Relaxed crystal structures

Ti3C2 (R-3m), relaxed in r2SCAN:
{"group": "R-3m", "cell": {"a": 3.072, "c": 22.166}, "sites": [["Ti", "3a", 0, 0, 0], ["Ti", "6c", 0, 0, 0.2261], ["C", "6c", 0, 0, 0.3917]]}
